Relaxed point defects in CuLiSe2Sr4F6 (P-4m2)

Each is one defect in a periodic cell, named by the atoms that it adds and removes. Nearby atoms may have rearranged, and its site needn't be the most stable one. Unless it was free, the lattice is the bulk crystal's, which may come from another functional.

One interstitial Sr atom (Cu8F48Li8Se16Sr33, charge +2), loosely relaxed in r2SCAN:
113
Lattice="8.1682 8.1682 0 -8.1682 8.1682 0 0 0 14.6677" pbc="T T T"
Se 0.005 2.042 1.454
Se -4.085 6.121 1.456
Se 0.004 6.128 1.475
Se 4.083 6.128 1.476
Se -4.086 10.208 1.454
Se 0.004 10.204 1.475
Se 4.084 10.202 1.475
Se 0.004 14.289 1.455
Sr -6.124 8.164 2.625
Sr -2.042 4.082 2.917
Sr -2.041 12.251 2.917
Sr 2.044 4.107 2.979
Sr -2.023 8.167 2.984
Sr 2.044 8.167 2.982
Sr 6.107 8.167 2.983
Sr 2.043 12.226 2.982
F -0.011 4.119 4.403
F 4.097 4.119 4.404
F -2.007 6.112 4.416
F 2.042 6.126 4.437
F 6.092 6.113 4.417
F 0.001 8.167 4.422
F 4.085 8.167 4.423
F -2.007 10.222 4.416
F 2.043 10.207 4.437
F 6.093 10.221 4.417
F -0.012 12.216 4.404
F 4.098 12.215 4.404
F -6.125 6.18 4.493
F -8.109 8.167 4.48
F -4.14 8.167 4.485
F -6.125 10.157 4.497
Sr -0.183 2.229 5.87
Sr -3.9 5.936 5.868
Sr 0.035 6.163 5.876
Sr 4.05 6.162 5.876
Sr -6.125 8.167 5.88
Sr 0.037 10.172 5.876
Sr 4.05 10.172 5.876
Sr -3.898 10.397 5.869
Sr -0.184 14.106 5.869
F -0.008 4.116 7.349
F -2.013 6.116 7.349
F 2.043 6.125 7.335
F 6.097 6.115 7.349
F -6.123 6.19 7.295
F -8.103 8.164 7.291
F -4.149 8.17 7.296
F 0 8.168 7.335
F 4.087 8.167 7.336
F -6.129 10.143 7.297
F -2.012 10.219 7.349
F 2.043 10.21 7.335
F 6.098 10.219 7.35
F -0.007 12.221 7.349
F 4.095 12.22 7.35
F 4.093 4.114 7.35
Sr 2.042 4.102 8.813
Sr -2.023 8.167 8.811
Sr 2.043 8.168 8.802
Sr 6.111 8.167 8.81
Sr 2.043 12.233 8.812
Sr -2.041 4.084 8.857
Sr -2.04 12.251 8.857
Sr -6.125 8.166 9.08
F 0.005 4.081 10.245
F 4.081 4.082 10.245
F -2.043 6.131 10.233
F 2.044 6.124 10.219
F 6.131 6.131 10.232
F -0.001 8.167 10.232
F 4.089 8.167 10.231
F -2.044 10.203 10.233
F 2.045 10.21 10.219
F 6.13 10.203 10.232
F 0.007 12.252 10.244
F 4.081 12.251 10.245
F 2.044 2.074 10.267
F -4.052 8.167 10.28
F 8.139 8.167 10.28
F 2.044 14.26 10.267
Sr -0.028 2.07 11.702
Sr -4.054 6.096 11.701
Sr 0.009 6.133 11.659
Sr 4.078 6.133 11.66
Sr -4.054 10.238 11.703
Sr 0.009 10.202 11.659
Sr 4.079 10.2 11.66
Sr -0.027 14.263 11.701
Se -2.04 4.083 13.227
Se 2.045 4.104 13.197
Se -6.124 8.165 13.202
Se -2.029 8.167 13.196
Se 2.043 8.166 13.193
Se 6.117 8.167 13.194
Se -2.041 12.25 13.228
Se 2.044 12.227 13.198
Li 2.044 2.081 14.619
Cu -4.06 8.165 14.617
Cu 8.147 8.166 14.616
Li 2.043 14.249 14.621
Cu 0.012 4.108 14.652
Cu 4.076 4.108 14.653
Li -2.023 6.135 14.661
Li 2.043 6.139 14.666
Li 6.11 6.135 14.66
Cu 0.009 8.166 14.656
Cu 4.078 8.165 14.655
Li -2.024 10.197 14.662
Li 2.044 10.193 14.666
Li 6.111 10.198 14.661
Cu 0.011 12.224 14.652
Cu 4.077 12.224 14.652

One interstitial Cu atom (Cu9F48Li8Se16Sr32, charge +1), loosely relaxed in r2SCAN:
113
Lattice="8.1682 8.1682 0 -8.1682 8.1682 0 0 0 14.6677" pbc="T T T"
Li -2.045 2.044 0.021
Cu -4.083 4.082 0.014
Li -2.05 6.11 0.024
Li 2.053 6.11 0.024
Cu 0.001 8.165 0.012
Li -6.12 10.212 0.022
Li -2.051 10.222 0.022
Li 2.053 10.222 0.023
Cu -4.082 12.25 0.014
Li -2.045 14.287 0.021
Li 2.047 14.287 0.021
Cu -4.027 8.166 0.112
Cu 4.028 8.167 0.112
Cu -8.165 8.167 1.151
Se -4.094 6.116 1.515
Se 0.001 6.113 1.486
Se 4.096 6.117 1.514
Se -4.091 10.217 1.515
Se 0.001 10.222 1.483
Se 4.096 10.218 1.514
Se 0.001 2.19 1.563
Se 0.001 14.138 1.566
Sr -2.013 8.166 3.04
Sr 2.017 8.166 3.039
Sr -2.056 4.112 3.079
Sr 2.058 4.112 3.08
Sr -2.058 12.221 3.08
Sr 2.06 12.219 3.079
Sr -6.016 8.168 3.188
Sr 6.019 8.168 3.187
F -4.083 4.083 4.485
F 0.001 4.091 4.47
F 4.085 4.083 4.485
F -6.108 6.113 4.502
F -2.039 6.134 4.48
F 2.042 6.135 4.48
F 6.11 6.114 4.502
F -8.167 8.166 4.468
F -4.016 8.166 4.513
F 0.002 8.167 4.452
F 4.02 8.167 4.512
F -6.108 10.22 4.503
F -2.039 10.199 4.479
F 2.041 10.199 4.479
F 6.109 10.22 4.502
F 0.002 12.242 4.468
Sr 0.001 2.049 5.913
Sr -4.067 6.121 5.934
Sr 0.002 6.135 5.904
Sr 4.069 6.122 5.933
Sr -4.067 10.212 5.932
Sr 0.002 10.199 5.904
Sr 4.069 10.212 5.932
Sr 0 14.283 5.915
F 0.001 4.087 7.342
F 0.001 12.246 7.342
F -2.042 2.042 7.354
F -4.083 4.082 7.352
F -6.125 6.123 7.354
F -2.035 6.13 7.355
F 2.037 6.129 7.355
F -8.167 8.167 7.353
F -4.08 8.167 7.364
F 0.001 8.166 7.354
F 4.082 8.167 7.364
F -6.125 10.209 7.354
F -2.035 10.203 7.354
F 2.037 10.203 7.354
F -4.084 12.25 7.352
F -2.042 14.292 7.355
Sr -2.047 4.097 8.773
Sr 2.049 4.098 8.774
Sr -6.116 8.166 8.792
Sr -2.033 8.166 8.8
Sr 2.035 8.166 8.8
Sr 6.118 8.166 8.792
Sr -2.047 12.235 8.772
Sr 2.049 12.234 8.771
F -2.053 2.058 10.207
F 2.054 2.058 10.206
F 0.001 4.151 10.192
F -2.029 6.127 10.229
F 2.03 6.127 10.228
F -4.074 8.166 10.235
F 4.076 8.165 10.235
F -2.029 10.206 10.229
F 2.031 10.206 10.229
F -4.083 12.249 10.22
F 0.001 12.182 10.194
F 4.085 12.25 10.22
F -2.051 14.273 10.207
F 2.053 14.273 10.207
F 0.001 16.333 10.237
F 0.001 8.166 10.253
Sr 0.001 2.148 11.513
Sr 0.001 14.185 11.517
Sr -4.052 6.108 11.621
Sr 4.052 6.108 11.621
Sr -4.053 10.223 11.622
Sr 4.053 10.223 11.621
Sr 0.002 6.152 11.669
Sr 0.002 10.177 11.669
Se -5.972 8.165 13.148
Se 5.97 8.166 13.147
Se -2.051 4.068 13.196
Se 2.053 4.069 13.197
Se -2.057 8.165 13.243
Se 2.059 8.165 13.244
Se -2.051 12.263 13.194
Se 2.052 12.262 13.194
Cu 0.001 16.331 13.543
Cu 0.001 4.14 14.586
Cu 0.001 12.192 14.583

F in place of one Se atom (Cu8F49Li8Se15Sr32, charge +1), relaxed in r2SCAN:
112
Lattice="8.1682 8.1682 0 -8.1682 8.1682 0 0 0 14.6677" pbc="T T T"
Cu -4.054 4.071 0.011
Cu 4.054 4.072 0.012
Li -6.082 6.093 0.008
Li 6.08 6.093 0.009
Li -2.088 6.16 0.009
Li 2.087 6.161 0.01
Cu -4.115 8.183 0.01
Cu 4.115 8.183 0.011
Li -2.095 10.211 0.015
Li 2.095 10.211 0.016
Li -1.591 2.041 0.209
Li 1.597 2.043 0.207
F 0.004 2.037 1.29
Se -4.085 6.127 1.497
Se -0.002 6.126 1.505
Se 4.084 6.127 1.498
Se -4.211 10.212 1.478
Se -0.001 10.21 1.45
Se 4.212 10.211 1.478
Se 0 14.295 1.505
Sr -2.062 4.125 3.035
Sr 2.059 4.127 3.033
Sr -6.109 8.128 3.034
Sr 6.105 8.128 3.035
Sr -2.055 8.183 3.025
Sr 2.055 8.181 3.026
Sr -2.054 12.24 3.024
Sr 2.052 12.239 3.025
F -0.001 0.018 4.381
F -2.004 2.043 4.386
F 2.002 2.043 4.385
F -4.073 4.089 4.443
F -0.001 4.067 4.382
F 4.07 4.088 4.443
F -4.098 8.165 4.444
F -0.001 8.169 4.421
F 4.096 8.164 4.445
F -2.054 10.211 4.444
F 2.053 10.211 4.444
F -0.001 12.252 4.421
F -2.045 6.135 4.453
F 2.043 6.134 4.454
F -2.045 14.287 4.453
F 2.043 14.287 4.453
Sr -0.002 2.042 5.88
Sr -4.086 6.126 5.903
Sr -0.001 6.135 5.884
Sr 4.083 6.126 5.903
Sr -4.096 10.211 5.878
Sr 0 10.211 5.88
Sr 4.094 10.211 5.879
Sr -0.001 14.287 5.883
F -0.001 0 7.31
F -2.038 2.042 7.313
F 2.036 2.043 7.312
F -4.081 4.081 7.333
F -0.001 4.085 7.31
F 4.079 4.08 7.333
F -2.041 6.131 7.334
F 2.038 6.13 7.335
F -4.09 8.173 7.333
F -0.001 8.171 7.329
F 4.088 8.173 7.333
F -2.052 10.21 7.322
F 2.05 10.211 7.322
F -0.001 12.251 7.329
F -2.04 14.291 7.335
F 2.038 14.292 7.335
Sr -2.045 4.087 8.775
Sr 2.043 4.087 8.776
Sr -6.126 8.167 8.776
Sr -2.049 8.179 8.782
Sr 2.048 8.179 8.782
Sr 6.124 8.167 8.775
Sr -2.05 12.243 8.781
Sr 2.049 12.242 8.781
F -2.042 2.043 10.205
F 2.041 2.043 10.205
F -4.074 4.085 10.242
F -0.001 4.095 10.213
F 4.073 4.084 10.242
F -6.12 6.122 10.216
F -2.049 6.131 10.216
F 2.048 6.131 10.217
F 6.12 6.123 10.216
F -4.095 8.169 10.241
F 0 8.189 10.221
F 4.094 8.17 10.241
F -2.053 10.211 10.23
F 2.052 10.211 10.23
F -0.001 12.233 10.219
F -0.001 16.326 10.215
Sr 0 2.044 11.598
Sr -4.085 6.128 11.644
Sr 4.084 6.128 11.643
Sr -0.001 6.155 11.597
Sr 0.001 14.265 11.599
Sr -4.098 10.21 11.654
Sr 0 10.212 11.653
Sr 4.097 10.212 11.655
Se -2.015 4.055 13.246
Se 2.016 4.056 13.245
Se -6.155 8.198 13.245
Se -2.066 8.172 13.212
Se 2.068 8.171 13.212
Se 6.154 8.196 13.243
Se 2.067 12.25 13.211
Se -2.069 12.25 13.211
Cu 0 4.535 14.406
Cu 0 15.886 14.406
Cu 0 8.178 14.631
Cu -0.001 12.243 14.631

F in place of one Li atom (Cu8F49Li7Se16Sr32, charge -2), loosely relaxed in r2SCAN:
112
Lattice="8.1682 8.1682 0 -8.1682 8.1682 0 0 0 14.6677" pbc="T T T"
Cu -4.048 4.082 0.002
Li -2.024 6.128 0.019
Li 2.061 6.129 0.007
Cu -4.105 8.208 0.006
Cu 0.016 8.186 0.013
Cu 4.09 8.154 0.018
Li -2.03 10.204 0.027
Li 2.074 10.208 0.02
Cu -4.119 12.204 0.005
Cu 0.166 4.023 0.154
Se 0.012 14.318 1.442
Se -4.067 6.127 1.505
Se 4.095 6.128 1.514
Se 0.015 6.183 1.502
Se -4.019 10.216 1.502
Se 0.034 10.236 1.496
Se 4.12 10.212 1.463
Se -0.032 2.166 1.9
Sr -6.132 8.254 2.942
Sr 2.048 4.082 3.012
Sr -2.04 8.196 3.003
Sr 2.067 8.181 3.008
Sr 6.159 8.225 3.01
Sr -2.04 12.261 2.999
Sr 2.069 12.276 2.998
Sr -2.015 4.107 3.053
F -6.119 6.149 4.434
F -4.079 8.189 4.441
F 0.018 12.264 4.432
F -4.092 4.096 4.465
F 0.017 4.168 4.547
F -2.032 6.176 4.484
F 2.06 6.162 4.472
F -8.15 8.155 4.475
F 0.018 8.201 4.453
F 4.099 8.189 4.454
F -6.073 10.227 4.513
F -2.017 10.228 4.476
F 2.055 10.23 4.463
F 6.087 10.227 4.545
F -4.052 12.263 4.46
F -2.02 14.308 4.45
Sr 0.015 2.063 5.851
Sr -4.082 6.148 5.864
Sr 4.105 6.137 5.866
Sr 0.017 6.167 5.901
Sr -4.062 10.219 5.887
Sr 0.014 10.229 5.88
Sr 4.084 10.221 5.904
Sr 0.018 14.302 5.871
F -4.075 4.101 7.336
F -6.112 6.125 7.32
F -2.037 6.141 7.342
F 2.066 6.142 7.337
F -8.154 8.175 7.332
F -4.063 8.174 7.333
F 4.093 8.171 7.336
F -6.112 10.214 7.34
F -2.021 10.212 7.349
F 2.045 10.212 7.346
F -4.064 12.265 7.335
F 0.012 12.258 7.335
F -2.027 14.293 7.327
F -2.029 2.046 7.356
F 0.014 4.1 7.354
F 0.012 8.197 7.353
Sr -2.03 4.092 8.791
Sr 2.064 4.091 8.782
Sr -6.1 8.16 8.785
Sr -2.029 8.175 8.812
Sr 2.052 8.173 8.805
Sr 6.134 8.161 8.793
Sr -2.034 12.243 8.8
Sr 2.057 12.244 8.79
F -2.04 2.04 10.2
F 0.02 4.112 10.197
F -2.015 6.13 10.208
F 2.041 6.133 10.196
F -4.059 8.165 10.214
F 0.014 8.165 10.239
F 4.082 8.165 10.208
F -6.069 10.209 10.177
F -2.04 10.208 10.239
F 2.058 10.208 10.226
F -4.072 12.228 10.224
F 0.014 12.23 10.219
F 4.093 12.23 10.214
F -2.032 14.272 10.188
F 2.057 14.267 10.174
F 0.019 16.304 10.189
Sr 0.057 2.044 11.586
Sr 0.018 14.281 11.65
Sr -4.06 6.107 11.658
Sr 0.019 6.104 11.698
Sr 4.067 6.093 11.659
Sr -4.114 10.194 11.738
Sr 0.008 10.198 11.675
Sr 4.123 10.195 11.689
Se -5.997 8.019 13.097
Se 5.997 8.011 13.121
Se -2.069 4.151 13.196
Se 2.084 4.155 13.189
Se -2.007 8.175 13.212
Se 2.034 8.193 13.209
Se -2.021 12.213 13.205
Se 2.049 12.211 13.196
F -0.1 1.801 13.795
Cu 0.076 16.074 14.409
Li -1.709 1.996 14.61
Li -6.066 6.102 14.643
Cu 0.017 12.249 14.659
Li -2.072 14.257 14.662

F in place of one Li atom (Cu8F49Li7Se16Sr32, charge -1, atomic moments summing to 0.9 μB), loosely relaxed in r2SCAN:
112
Lattice="8.1682 8.1682 0 -8.1682 8.1682 0 0 0 14.6677" pbc="T T T"
Li 6.087 6.094 -0.001
Cu 0.02 8.148 0.011
Cu -4.104 8.207 0.01
Cu 4.093 8.163 0.009
Li -2.044 10.203 0.029
Li 2.085 10.208 0.012
Cu -4.121 12.196 0.006
Cu 0.011 12.254 0
Cu 0.278 3.843 0.145
Se 0.04 6.069 1.426
Se 0.028 14.348 1.407
Se -4.059 6.12 1.514
Se 4.096 6.121 1.521
Se -4.054 10.21 1.501
Se 0.036 10.208 1.482
Se 4.13 10.21 1.468
Se -0.014 2.079 1.871
Sr 2.076 4.064 3.043
Sr -6.095 8.211 3.004
Sr -2.038 8.187 3.005
Sr 2.066 8.168 3.01
Sr 6.133 8.192 3.044
Sr -2.041 12.242 3.007
Sr 2.072 12.261 3.006
Sr -2.029 4.085 3.059
F -6.113 6.136 4.437
F 0.017 8.173 4.426
F 0.018 12.265 4.415
F -2.026 14.293 4.447
F -4.087 4.088 4.461
F 0.017 4.133 4.509
F 2.059 6.139 4.46
F -2.027 6.151 4.458
F -4.059 8.178 4.453
F 4.085 8.179 4.458
F -6.073 10.214 4.517
F -2.018 10.216 4.47
F 2.057 10.218 4.453
F 6.092 10.216 4.531
F -4.05 12.256 4.468
F 0.016 16.317 4.472
Sr 0.014 2.049 5.868
Sr -4.076 6.139 5.875
Sr 0.015 6.146 5.892
Sr 4.101 6.133 5.88
Sr -4.057 10.214 5.9
Sr 0.015 10.219 5.871
Sr 4.082 10.216 5.906
Sr 0.015 14.298 5.874
F -4.081 4.097 7.334
F 0.012 4.093 7.345
F -6.114 6.124 7.323
F -2.036 6.139 7.335
F 2.061 6.14 7.334
F -8.157 8.172 7.335
F -4.065 8.17 7.34
F 0.012 8.187 7.341
F 4.089 8.17 7.341
F -6.113 10.214 7.345
F -2.018 10.213 7.349
F 2.041 10.213 7.345
F -4.063 12.263 7.34
F 0.008 12.253 7.327
F -2.029 14.292 7.331
F -2.033 2.046 7.353
Sr -2.038 4.097 8.786
Sr 2.066 4.097 8.781
Sr -6.103 8.16 8.783
Sr -2.03 8.176 8.807
Sr 2.048 8.175 8.803
Sr 6.133 8.16 8.787
Sr -2.03 12.248 8.804
Sr 2.045 12.251 8.792
F 0.016 4.119 10.189
F -2.025 6.137 10.208
F 2.046 6.139 10.205
F -4.067 8.172 10.225
F 0.011 8.17 10.241
F 4.089 8.169 10.218
F -6.073 10.211 10.179
F -2.038 10.211 10.238
F 2.048 10.212 10.226
F 6.123 10.209 10.188
F -4.069 12.243 10.229
F 0.01 12.246 10.234
F 4.081 12.244 10.203
F -2.026 14.285 10.209
F 2.044 14.281 10.193
F 0.015 16.306 10.194
Sr 0.041 2.05 11.524
Sr -4.078 6.121 11.642
Sr 4.088 6.119 11.646
Sr 0.011 6.12 11.673
Sr -4.097 10.199 11.709
Sr 0.004 10.208 11.668
Sr 4.108 10.214 11.659
Sr 0.019 14.294 11.667
Se -2.119 4.158 13.138
Se 2.105 4.147 13.173
Se -6.039 8.082 13.166
Se 6.044 8.06 13.17
Se -2.013 8.175 13.221
Se 2.049 8.188 13.202
Se -2.028 12.224 13.211
Se 2.044 12.221 13.201
F -0.103 1.968 13.806
Li -1.797 2.065 14.566
Li -6.048 6.108 14.644
Li 2.112 6.132 14.65
Cu -8.069 8.244 14.641
Cu -4.056 4.08 14.662
Li -2.051 6.11 14.659

F in place of one Sr atom (Cu8F49Li8Se16Sr31, charge -3), loosely relaxed in r2SCAN:
112
Lattice="8.1682 8.1682 0 -8.1682 8.1682 0 0 0 14.6677" pbc="T T T"
Li -6.09 10.209 -0.001
Se 0.019 2.042 1.407
Se 0.027 6.151 1.428
Se -4.036 10.211 1.438
Se 0.033 10.21 1.436
Se 4.085 10.21 1.416
Se 0.027 14.27 1.427
Se -4.052 6.125 1.456
Se 4.115 6.125 1.455
Sr -2.017 8.161 3.006
Sr 2.085 8.173 3.03
Sr 2.083 12.248 3.031
Sr -2.015 12.262 3.009
Sr -1.994 4.054 3.074
Sr 2.028 4.058 3.059
Sr -6.137 8.197 3.056
Sr 6.172 8.2 3.07
F 0.025 4.256 4.311
F -5.957 10.211 4.317
F 5.966 10.211 4.299
F 0.025 16.167 4.306
F -4.074 4.106 4.417
F -6.089 6.114 4.43
F 2.079 6.141 4.431
F -2.024 6.159 4.429
F 4.095 8.149 4.419
F -4.043 8.17 4.406
F 0.021 8.17 4.404
F -2.037 10.21 4.41
F 2.075 10.21 4.407
F -4.043 12.252 4.403
F 0.021 12.252 4.405
F -2.023 14.266 4.428
Sr -4.056 6.147 5.85
Sr 4.113 6.102 5.848
Sr 0.002 10.212 5.837
Sr 0.031 6.091 5.9
Sr -4.123 10.212 5.882
Sr 0.031 14.331 5.897
Sr 4.201 10.213 5.979
F -4.031 4.18 7.235
F 4.139 8.072 7.233
F 1.975 10.209 7.188
F -1.947 2.041 7.306
F -6.056 6.083 7.318
F -2.051 6.158 7.301
F 2.116 6.171 7.317
F -4.045 8.148 7.306
F 0.034 8.183 7.317
F -2.023 10.21 7.303
F 0.034 12.239 7.318
F -4.044 12.273 7.308
F -2.046 14.264 7.303
F 0.018 4.361 7.543
F -5.88 10.21 7.51
F 0.02 16.067 7.535
Sr -2.047 3.983 8.727
Sr -2.006 8.153 8.738
Sr 2.177 8.269 8.743
Sr 6.122 8.268 8.728
Sr 2.177 12.149 8.742
Sr -2.008 12.267 8.738
Sr 2.044 4.081 8.756
Sr -6.125 8.173 8.755
F 3.991 10.206 8.883
F -6.097 6.114 10.203
F -2.009 6.138 10.198
F 2.07 6.137 10.204
F -4.047 8.181 10.213
F 0.015 8.168 10.205
F -2.037 10.21 10.191
F -4.048 12.237 10.217
F 0.016 12.25 10.204
F -2.006 14.279 10.198
F -1.877 2.042 10.296
F 0.036 4.065 10.3
F -4.039 4.243 10.286
F 4.13 8.005 10.285
F -8.132 8.183 10.299
F -6.105 10.209 10.28
F 1.865 10.21 10.291
Sr 4.094 10.206 11.369
Sr 0.03 6.127 11.587
Sr 4.114 6.076 11.642
Sr -4.056 6.18 11.644
Sr -4.07 10.206 11.614
Sr 0.032 14.29 11.588
Sr 0.063 2.041 11.696
Sr -0.044 10.208 11.655
Se -2.028 4.095 13.173
Se 2.083 4.087 13.205
Se -6.086 8.163 13.205
Se -2.023 8.172 13.182
Se 2.065 8.163 13.161
Se 6.142 8.156 13.174
Se -2.022 12.246 13.181
Se 2.066 12.257 13.159
Cu -4.065 4.084 14.623
Cu 0.003 4.097 14.635
Cu 0.043 8.161 14.625
Cu 4.103 8.168 14.623
Li 2.079 10.21 14.607
Li 6.117 10.21 14.626
Cu 0.044 12.259 14.625
Cu 0.004 16.322 14.635
Li -6.096 6.113 14.654
Li -2.017 6.117 14.651
Li 2.071 6.139 14.654
Cu -4.053 8.166 14.662
Li -2.012 10.209 14.652
Cu -4.054 12.253 14.662
Li -2.017 14.302 14.651

F in place of one Cu atom (Cu7F49Li8Se16Sr32, charge -2), loosely relaxed in r2SCAN:
112
Lattice="8.1682 8.1682 0 -8.1682 8.1682 0 0 0 14.6677" pbc="T T T"
Li 2.02 6.1 0.006
Li -6.45 9.88 0.014
Li 2.049 10.216 0
Cu 0.007 12.306 0.002
Li -1.997 14.328 0.002
Li -1.155 1.311 0.056
Cu -0.03 4.02 0.094
F -7.729 8.509 0.099
Se -4.164 6.168 1.416
Se -4.149 10.17 1.423
Se 4.065 6.121 1.471
Se -0.019 6.188 1.489
Se -0.025 10.194 1.47
Se 4.097 10.186 1.462
Se -0.119 14.135 1.681
Se -0.042 2.362 1.929
Sr -2.11 4.15 3.031
Sr -6.2 8.21 2.994
Sr -2.089 8.174 2.974
Sr 2.038 8.198 2.984
Sr 6.114 8.198 3.04
Sr -2.071 12.23 3.017
Sr 2.013 12.269 2.954
Sr 2.036 4.145 3.063
F -6.142 6.146 4.447
F -4.13 8.179 4.42
F -0.018 8.187 4.431
F 4.073 8.178 4.45
F 2.03 10.219 4.447
F 2.058 2.058 4.504
F 4.083 4.092 4.475
F 6.095 6.134 4.487
F -2.072 6.184 4.473
F 2.041 6.188 4.483
F 8.142 8.175 4.476
F -2.061 10.191 4.455
F 6.073 10.237 4.516
F -0.017 12.223 4.486
F 4.026 12.271 4.454
F -0.02 4.179 4.569
Sr -0.013 2.071 5.862
Sr -4.108 6.141 5.867
Sr 4.077 6.141 5.889
Sr -0.012 6.171 5.893
Sr -4.091 10.202 5.88
Sr -0.004 10.207 5.867
Sr 4.062 10.219 5.879
Sr -0.007 14.291 5.866
F 0.002 0.002 7.326
F 2.039 2.041 7.331
F -4.082 4.088 7.329
F 4.086 4.085 7.33
F -2.051 6.122 7.332
F 2.039 6.134 7.344
F 6.124 6.123 7.331
F -4.073 8.167 7.3
F 0.019 8.187 7.337
F 4.079 8.175 7.328
F -2.039 10.207 7.321
F 2.034 10.199 7.332
F 6.117 10.207 7.344
F 0.006 12.247 7.335
F 2.037 14.284 7.317
F -0.003 4.098 7.364
Sr -2.034 4.067 8.79
Sr 2.038 4.084 8.778
Sr -6.1 8.155 8.793
Sr -2.002 8.158 8.771
Sr 2.043 8.166 8.802
Sr 6.123 8.162 8.79
Sr -2.029 12.245 8.773
Sr 2.052 12.228 8.781
F -3.998 8.151 10.099
F 2.065 14.243 10.145
F -2.027 2.03 10.207
F 2.057 2.062 10.151
F 0.009 4.052 10.229
F -1.992 6.101 10.194
F 2.027 6.109 10.211
F 0.018 8.151 10.233
F 4.063 8.152 10.185
F -1.984 10.209 10.184
F 2.053 10.2 10.219
F 0.01 12.238 10.212
F 4.1 12.201 10.21
F -4.076 12.252 10.189
F -2.033 14.265 10.177
F 0.005 16.314 10.174
Sr 0.037 1.991 11.636
Sr -4.032 6.068 11.634
Sr 4.069 6.099 11.646
Sr -4.032 10.208 11.601
Sr 0.03 14.283 11.618
Sr 0.007 6.082 11.688
Sr 0.032 10.207 11.679
Sr 4.105 10.187 11.706
Se -5.853 8.143 12.742
Se 6.018 8.064 13
Se -2.005 4.014 13.24
Se 1.999 4.021 13.243
Se 2.033 8.144 13.197
Se -1.988 8.153 13.165
Se -2.049 12.232 13.194
Se 2.015 12.265 13.208
Cu -4.144 8.143 14.548
Li -6.802 6.93 14.64
Cu 4.053 4.053 14.654
Li -2.068 6.105 14.663
Cu 0 8.169 14.662
Cu 4.149 8.182 14.652
Li -2.07 10.187 14.658
Cu 4.081 12.243 14.652

Se in place of one F atom (Cu8F47Li8Se17Sr32, charge -1), loosely relaxed in r2SCAN:
112
Lattice="8.1682 8.1682 0 -8.1682 8.1682 0 0 0 14.6677" pbc="T T T"
Cu -8.163 8.166 0.008
Se 0.002 2.095 1.381
Se -4.032 6.099 1.402
Se 0.002 6.13 1.44
Se 4.043 6.101 1.407
Se -4.036 10.233 1.407
Se 0.001 10.205 1.439
Se 4.04 10.236 1.403
Se 0.005 14.235 1.381
Sr -5.888 8.159 2.889
Sr 5.886 8.173 2.892
Sr -2.034 4.084 3.015
Sr 2.035 4.086 3.015
Sr -2.003 8.168 3.001
Sr 2.01 8.167 3
Sr 2.038 12.247 3.015
Sr -2.031 12.252 3.017
F -2.164 2.185 4.446
F -4.081 4.082 4.425
F -2.03 6.136 4.444
F 2.03 6.134 4.446
Se -8.156 8.163 4.389
F -3.994 8.169 4.441
F 0.002 8.167 4.436
F 3.995 8.164 4.445
F -2.029 10.2 4.446
F 2.033 10.198 4.445
F -4.082 12.251 4.422
F 2.169 14.139 4.45
F 2.156 2.206 4.469
F -0.004 4.135 4.456
F 0.004 12.198 4.458
F -2.156 14.135 4.467
Sr -4.088 6.119 5.886
Sr 0 6.147 5.89
Sr 4.088 6.118 5.887
Sr -4.088 10.215 5.886
Sr 0.002 10.186 5.89
Sr 4.091 10.214 5.885
Sr 0.004 2.197 6.012
Sr -0.002 14.138 6.016
F -2.046 6.135 7.344
F 2.047 6.135 7.345
F -4.088 8.167 7.348
F 0.001 8.167 7.343
F 4.09 8.167 7.349
F -2.046 10.198 7.345
F 2.048 10.198 7.344
F -2.058 2.08 7.392
F 2.061 2.079 7.398
F -4.083 4.082 7.356
F 0.001 4.21 7.435
F 0 12.123 7.437
F -4.084 12.25 7.356
F -2.062 14.252 7.398
F 2.062 14.251 7.394
F 0 16.327 7.538
Sr -2.054 4.098 8.816
Sr 2.056 4.098 8.818
Sr -6.127 8.166 8.799
Sr -2.049 8.166 8.783
Sr 2.051 8.166 8.783
Sr 6.128 8.167 8.8
Sr -2.055 12.234 8.82
Sr 2.057 12.233 8.818
F -2.04 2.043 10.239
F 2.043 2.043 10.24
F -4.082 4.081 10.247
F -2.047 6.138 10.222
F 2.049 6.139 10.223
F -4.075 8.166 10.24
F 0.001 8.166 10.215
F 4.077 8.167 10.24
F -2.047 10.193 10.224
F 2.05 10.193 10.222
F -4.084 12.25 10.248
F -2.04 14.29 10.241
F 2.043 14.29 10.239
F 0.001 4.081 10.252
F -8.166 8.166 10.307
F 0.001 12.252 10.252
Sr 0.002 6.128 11.636
Sr 0.002 10.204 11.635
Sr 0.002 2.037 11.67
Sr -4.088 6.132 11.653
Sr 4.091 6.133 11.654
Sr -4.088 10.2 11.655
Sr 4.09 10.199 11.655
Sr 0.002 14.295 11.67
Se -2.046 4.098 13.144
Se 2.05 4.098 13.146
Se -2.047 12.234 13.146
Se 2.049 12.233 13.143
Se -6.102 8.166 13.201
Se -2.019 8.168 13.167
Se 2.022 8.165 13.167
Se 6.112 8.167 13.197
Li -2.039 2.068 14.639
Li 2.045 2.069 14.642
Cu -4.082 4.081 14.595
Cu 0.002 4.062 14.61
Li -2.007 6.116 14.629
Li 2.015 6.116 14.633
Cu -4.042 8.168 14.619
Cu 4.05 8.167 14.618
Li -2.01 10.218 14.632
Li 2.013 10.217 14.631
Cu -4.082 12.252 14.6
Cu 0.002 12.271 14.609
Li -2.039 14.266 14.641
Li 2.046 14.262 14.639
Cu 0.002 8.167 14.656
